Relaxed structures: P-31m Ta2N(10-10) on Fd-3m C(110)

2 cells of Ta2N(10-10) on 6 of C(110), with [0001] along [1-10]; the film is strained by +2.2% and +1.1% in the plane and −1.6% along its normal. The learned potential PET-MAD placed the film on the substrate, for up to three pairs of terminations. DFT then relaxed up to 6 Å on each side of the interface, with the rest of the substrate held and the rest of the film rigid, and the same atoms of each slab alone.

The strained slab of P-31m Ta2N(10-10) alone (18 N and 36 Ta atoms), relaxed in r2SCAN+rVV10:
54
Lattice="5.0329 0 0 0 10.6764 0 0 0 25.6" pbc="T T F"
N 3.889 2.046 6.866
N 3.889 7.384 6.866
Ta 2.818 0.354 6.952
Ta 4.96 3.736 6.951
Ta 2.818 5.692 6.952
Ta 4.96 9.074 6.951
N 1.372 4.715 8.184
N 1.372 10.053 8.184
Ta 0.166 1.144 8.263
Ta 2.578 2.946 8.263
Ta 0.166 6.482 8.263
Ta 2.578 8.284 8.263
Ta 2.63 0.249 9.764
N 3.889 2.045 9.795
Ta 0.115 3.841 9.764
Ta 2.63 5.588 9.764
N 3.889 7.383 9.795
Ta 0.115 9.179 9.764
Ta 0.12 1.162 11.293
Ta 2.625 2.929 11.292
N 3.889 4.715 11.31
Ta 0.12 6.5 11.293
Ta 2.625 8.267 11.292
N 3.889 10.053 11.31
Ta 2.599 0.269 12.802
N 1.375 2.044 12.8
Ta 0.143 3.821 12.802
Ta 2.599 5.607 12.802
N 1.375 7.383 12.8
Ta 0.143 9.159 12.802
Ta 0.118 1.166 14.293
Ta 2.632 2.922 14.29
N 3.892 4.716 14.289
Ta 0.118 6.504 14.293
Ta 2.632 8.261 14.29
N 3.892 10.054 14.289
Ta 2.624 0.245 15.808
N 3.891 2.044 15.808
Ta 0.122 3.845 15.81
Ta 2.624 5.583 15.808
N 3.891 7.382 15.808
Ta 0.122 9.184 15.81
Ta 0.161 1.127 17.306
Ta 2.585 2.954 17.302
Ta 0.161 6.465 17.306
Ta 2.585 8.292 17.302
N 1.376 4.71 17.401
N 1.376 10.048 17.401
Ta 2.861 0.321 18.642
Ta 4.923 3.762 18.648
Ta 2.861 5.659 18.642
Ta 4.923 9.1 18.648
N 3.889 2.045 18.781
N 3.889 7.383 18.781
